Relaxed surfaces of Mn2AlSi (I4/mmm)

Miller indices refer to the conventional cell with roughly a = 3.8 Å, c = 7.0 Å. A slab's termination, or an adsorbate's site, needn't be the most stable one. Unless it was free, the lattice is the bulk crystal's, which may come from another functional.

A (112) slab (10 Al, 20 Mn and 10 Si atoms), relaxed in r2SCAN:
40
Lattice="5.3479 0 0 0 8.9685 0 0 0 22.8662" pbc="T T F"
Al 2.674 1.632 6.941
Al 2.674 6.117 6.941
Si 0 1.669 7.104
Mn 1.332 3.874 7.117
Mn 4.016 3.874 7.117
Si 0 6.154 7.104
Mn 1.332 8.358 7.117
Mn 4.016 8.358 7.117
Al 0 0.034 9.279
Si 2.674 0.037 9.272
Mn 1.343 2.265 9.305
Mn 4.005 2.265 9.305
Al 0 4.518 9.279
Si 2.674 4.522 9.272
Mn 1.343 6.75 9.305
Mn 4.005 6.75 9.305
Mn 1.339 0.648 11.433
Mn 4.009 0.648 11.433
Si 0 2.89 11.433
Al 2.674 2.89 11.433
Mn 1.339 5.132 11.433
Mn 4.009 5.132 11.433
Si 0 7.374 11.433
Al 2.674 7.374 11.433
Al 0 1.261 13.587
Si 2.674 1.258 13.595
Mn 1.343 3.514 13.561
Mn 4.005 3.514 13.561
Al 0 5.746 13.587
Si 2.674 5.742 13.595
Mn 1.343 7.999 13.561
Mn 4.005 7.999 13.561
Mn 1.332 1.906 15.75
Mn 4.016 1.906 15.75
Mn 1.332 6.39 15.75
Mn 4.016 6.39 15.75
Si 0 4.11 15.762
Si 0 8.594 15.762
Al 2.674 4.147 15.925
Al 2.674 8.632 15.925

A (213) slab (16 Al, 32 Mn and 16 Si atoms, net moment 1.7 μB), relaxed in r2SCAN:
64
Lattice="8.4557 0 0 -1.6911 8.8077 0 0 0 25.3392" pbc="T T F"
Al 5.795 7.29 7.1
Mn -0.043 0.918 7.4
Mn -0.953 5.21 7.531
Si 0.869 3.313 7.819
Si -0.068 7.65 7.807
Mn 1.652 5.752 8.119
Mn 2.527 1.331 8.164
Al 2.61 8.201 8.243
Al 3.386 3.806 8.322
Mn 5.055 1.837 8.86
Mn 4.224 6.215 8.86
Si 5.868 4.277 9.222
Si 5.059 8.723 9.161
Mn 7.591 2.411 9.524
Mn 6.736 6.742 9.611
Al 0.812 0.404 9.895
Al 0.008 4.816 9.92
Mn 0.837 7.296 10.229
Mn 1.671 2.855 10.279
Si 3.367 0.914 10.588
Si 2.533 5.331 10.57
Mn 4.198 3.39 10.932
Mn 3.366 7.812 10.893
Al 5.921 1.441 11.283
Al 5.049 5.827 11.296
Mn 6.765 3.893 11.625
Mn 5.903 8.284 11.637
Si 0 1.926 11.985
Si -0.85 6.329 11.981
Mn 0.854 4.384 12.321
Mn -0.007 8.782 12.33
Al 1.696 6.826 12.65
Al 2.532 2.408 12.689
Mn 4.235 0.452 13.009
Mn 3.374 4.85 13.018
Si 5.077 2.905 13.359
Si 4.228 7.308 13.354
Mn 6.781 0.95 13.702
Mn 5.918 5.341 13.715
Al 7.635 3.407 14.044
Al 6.762 7.793 14.057
Mn 0.862 1.422 14.446
Mn 0.03 5.844 14.407
Si 1.695 3.903 14.769
Si 0.861 8.32 14.751
Mn 3.391 1.938 15.111
Mn 2.557 6.379 15.06
Al 5.107 0.022 15.444
Al 4.22 4.418 15.42
Mn 5.948 2.492 15.728
Mn 5.092 6.823 15.815
Si 6.816 4.957 16.117
Si 7.625 0.511 16.179
Mn 0.004 3.019 16.48
Mn -0.827 7.397 16.479
Al 0.842 5.428 17.017
Al 1.618 1.033 17.096
Mn 2.576 3.482 17.221
Mn 1.701 7.903 17.175
Si 4.296 1.584 17.533
Si 3.359 5.921 17.521
Mn 5.181 4.024 17.808
Mn 4.271 8.317 17.94
Al 6.888 1.944 18.239

A (312) slab (20 Al, 40 Mn and 20 Si atoms, net moment 0.5 μB), relaxed in r2SCAN:
80
Lattice="8.9685 0 0 2.5908 10.1155 0 0 0 25.6285" pbc="T T F"
Mn 0.451 1.149 7.124
Al 1.237 3.76 7.052
Mn 1.866 6.313 7.08
Si 2.627 8.736 7.144
Mn 9.349 9.454 8.048
Al 4.202 6.912 8.095
Si 2.788 1.834 8.191
Mn 7.836 4.305 8.163
Mn 3.477 4.386 8.201
Al 8.541 6.879 8.166
Mn 4.783 9.453 8.218
Si 7.329 1.812 8.282
Al 7.051 10.105 9.248
Mn 5.149 2.547 9.257
Al 8.927 0.011 9.419
Mn 9.582 2.572 9.423
Si 5.692 5.049 9.365
Si 10.193 5.081 9.378
Mn 6.37 7.566 9.377
Mn 10.836 7.609 9.435
Mn 2.222 0.707 10.548
Mn 6.655 0.676 10.51
Al 2.883 3.243 10.5
Al 7.339 3.219 10.531
Mn 3.526 5.799 10.526
Mn 7.987 5.768 10.505
Si 4.169 8.293 10.53
Si 8.622 8.279 10.502
Si 4.478 1.414 11.643
Si 8.959 1.423 11.681
Mn 5.115 3.932 11.668
Mn 9.595 3.953 11.681
Al 5.764 6.475 11.671
Al 10.243 6.479 11.673
Mn 6.442 9.018 11.659
Mn 10.906 9.016 11.683
Mn 2.269 2.138 12.807
Mn 6.729 2.113 12.806
Si 7.365 4.644 12.822
Si 2.899 4.654 12.806
Mn 3.535 7.185 12.822
Mn 7.995 7.161 12.821
Al 4.196 9.71 12.815
Al 8.659 9.704 12.813
Mn 8.326 0.283 13.945
Mn 9.637 5.345 13.947
Si 10.274 7.875 13.947
Mn 3.822 0.281 13.97
Al 4.5 2.824 13.957
Al 8.989 2.82 13.956
Mn 5.149 5.367 13.96
Si 5.786 7.884 13.986
Si 1.642 1.019 15.127
Si 6.095 1.006 15.099
Mn 2.277 3.53 15.124
Mn 6.737 3.5 15.103
Al 2.925 6.08 15.097
Al 7.381 6.056 15.128
Mn 3.609 8.623 15.119
Mn 8.042 8.591 15.081
Mn 8.397 1.69 16.193
Mn 9.651 6.727 16.205
Al 10.305 9.287 16.21
Mn 3.894 1.733 16.251
Si 4.571 4.25 16.263
Si 9.039 4.217 16.251
Mn 5.115 6.752 16.371
Al 5.804 9.309 16.38
Si 2.935 7.486 17.346
Mn 6.787 4.913 17.428
Si 7.476 7.464 17.438
Mn 8.071 9.962 17.41
Al 1.723 2.42 17.463
Al 6.062 2.386 17.533
Mn 2.427 4.994 17.465
Mn 3.505 9.96 17.581
Si 7.637 0.563 18.485
Mn 8.398 2.985 18.549
Mn 9.813 8.15 18.505
Al 9.027 5.538 18.576
